Relaxed crystal structures

Bi8Te3 (R-3m), relaxed in optB86b-vdW:
{"group": "R-3m", "cell": {"a": 4.5, "c": 65.85}, "sites": [["Bi", "6c", 0, 0, 0.0925], ["Bi", "6c", 0, 0, 0.1792], ["Bi", "6c", 0, 0, 0.3634], ["Bi", "6c", 0, 0, 0.451], ["Te", "3a", 0, 0, 0], ["Te", "6c", 0, 0, 0.2774]]}

Ba5Pb2Te4 (R-3m), relaxed in optB86b-vdW:
{"group": "R-3m", "cell": {"a": 4.932, "c": 64.294}, "sites": [["Ba", "3a", 0, 0, 0], ["Te", "6c", 0, 0, 0.3648], ["Ba", "6c", 0, 0, 0.7295], ["Te", "6c", 0, 0, 0.0942], ["Ba", "6c", 0, 0, 0.4586], ["Pb", "6c", 0, 0, 0.8235]]}

Ba3Sr2Pb2Te4 (R-3m), relaxed in optB86b-vdW:
{"group": "R-3m", "cell": {"a": 4.859, "c": 63.139}, "sites": [["Ba", "3a", 0, 0, 0], ["Te", "6c", 0, 0, 0.3658], ["Ba", "6c", 0, 0, 0.7317], ["Te", "6c", 0, 0, 0.0975], ["Sr", "6c", 0, 0, 0.4597], ["Pb", "6c", 0, 0, 0.8228]]}

Na4Ba2Pb2Te3 (R-3m), relaxed in optB86b-vdW:
{"group": "R-3m", "cell": {"a": 5.022, "c": 52.985}, "sites": [["Te", "3a", 0, 0, 0], ["Na", "6c", 0, 0, 0.6874], ["Na", "6c", 0, 0, 0.0597], ["Te", "6c", 0, 0, 0.7473], ["Ba", "6c", 0, 0, 0.4509], ["Pb", "6c", 0, 0, 0.1549]]}

Ba5Sb2Te4 (R-3m), relaxed in optB86b-vdW:
{"group": "R-3m", "cell": {"a": 5.008, "c": 62.222}, "sites": [["Ba", "3a", 0, 0, 0], ["Te", "6c", 0, 0, 0.3653], ["Ba", "6c", 0, 0, 0.7306], ["Te", "6c", 0, 0, 0.0958], ["Ba", "6c", 0, 0, 0.461], ["Sb", "6c", 0, 0, 0.8291]]}

Ra5Pb2Te4 (R-3m), relaxed in optB86b-vdW:
{"group": "R-3m", "cell": {"a": 5.04, "c": 66.537}, "sites": [["Ra", "3a", 0, 0, 0], ["Te", "6c", 0, 0, 0.3648], ["Ra", "6c", 0, 0, 0.7296], ["Te", "6c", 0, 0, 0.0944], ["Ra", "6c", 0, 0, 0.459], ["Pb", "6c", 0, 0, 0.824]]}

Ba5Pb2Te4 (R-3m), relaxed in r2SCAN:
{"group": "R-3m", "cell": {"a": 4.966, "c": 65.35}, "sites": [["Ba", "3a", 0, 0, 0], ["Te", "6c", 0, 0, 0.3647], ["Ba", "6c", 0, 0, 0.7294], ["Te", "6c", 0, 0, 0.0941], ["Ba", "6c", 0, 0, 0.4585], ["Pb", "6c", 0, 0, 0.8237]]}

Ba5Pb2Te4 (R-3m), relaxed in optB86b-vdW:
{"group": "R-3m", "cell": {"a": 4.91, "c": 65.251}, "sites": [["Ba", "3a", 0, 0, 0], ["Te", "6c", 0, 0, 0.3644], ["Ba", "6c", 0, 0, 0.7289], ["Te", "6c", 0, 0, 0.0932], ["Ba", "6c", 0, 0, 0.4583], ["Pb", "6c", 0, 0, 0.1573]]}

Ra2Ba3Pb2Te4 (R-3m), relaxed in optB86b-vdW:
{"group": "R-3m", "cell": {"a": 4.946, "c": 66.093}, "sites": [["Ba", "3a", 0, 0, 0], ["Te", "6c", 0, 0, 0.3638], ["Ba", "6c", 0, 0, 0.7276], ["Te", "6c", 0, 0, 0.0913], ["Ra", "6c", 0, 0, 0.4574], ["Pb", "6c", 0, 0, 0.1576]]}

Ra5Pb2Te4 (R-3m), relaxed in r2SCAN:
{"group": "R-3m", "cell": {"a": 5.065, "c": 68.073}, "sites": [["Ra", "3a", 0, 0, 0], ["Te", "6c", 0, 0, 0.3646], ["Ra", "6c", 0, 0, 0.7291], ["Te", "6c", 0, 0, 0.0937], ["Ra", "6c", 0, 0, 0.4589], ["Pb", "6c", 0, 0, 0.1583]]}

Ra5Pb2Po2Te2 (R-3m), relaxed in r2SCAN:
{"group": "R-3m", "cell": {"a": 5.106, "c": 68.597}, "sites": [["Ra", "3a", 0, 0, 0], ["Te", "6c", 0, 0, 0.3641], ["Ra", "6c", 0, 0, 0.7283], ["Po", "6c", 0, 0, 0.0936], ["Ra", "6c", 0, 0, 0.4595], ["Pb", "6c", 0, 0, 0.1583]]}

Ra5Pb2Te4 (R-3m), relaxed in optB86b-vdW:
{"group": "R-3m", "cell": {"a": 5.046, "c": 132.999}, "sites": [["Ra", "3a", 0, 0, 0], ["Pb", "6c", 0, 0, 0.6825], ["Pb", "6c", 0, 0, 0.3584], ["Ra", "6c", 0, 0, 0.041], ["Te", "6c", 0, 0, 0.7233], ["Ra", "6c", 0, 0, 0.4056], ["Te", "6c", 0, 0, 0.088], ["Ra", "6c", 0, 0, 0.7704], ["Te", "6c", 0, 0, 0.4528], ["Ra", "6c", 0, 0, 0.1352], ["Te", "6c", 0, 0, 0.8176], ["Ra", "3b", 0, 0, 0.5]]}

Ra5Pb2Te4 (I4/mmm), relaxed in optB86b-vdW:
{"group": "I4/mmm", "cell": {"a": 5.082, "c": 75.62}, "sites": [["Pb", "4c", 0, 0.5, 0], ["Ra", "4e", 0, 0, 0.0377], ["Pb", "4e", 0, 0, 0.4696], ["Te", "4e", 0, 0, 0.0845], ["Ra", "4e", 0, 0, 0.4167], ["Ra", "4e", 0, 0, 0.1315], ["Te", "4e", 0, 0, 0.3692], ["Te", "4e", 0, 0, 0.1788], ["Ra", "4e", 0, 0, 0.3214], ["Ra", "4e", 0, 0, 0.2263], ["Te", "4e", 0, 0, 0.2738]]}
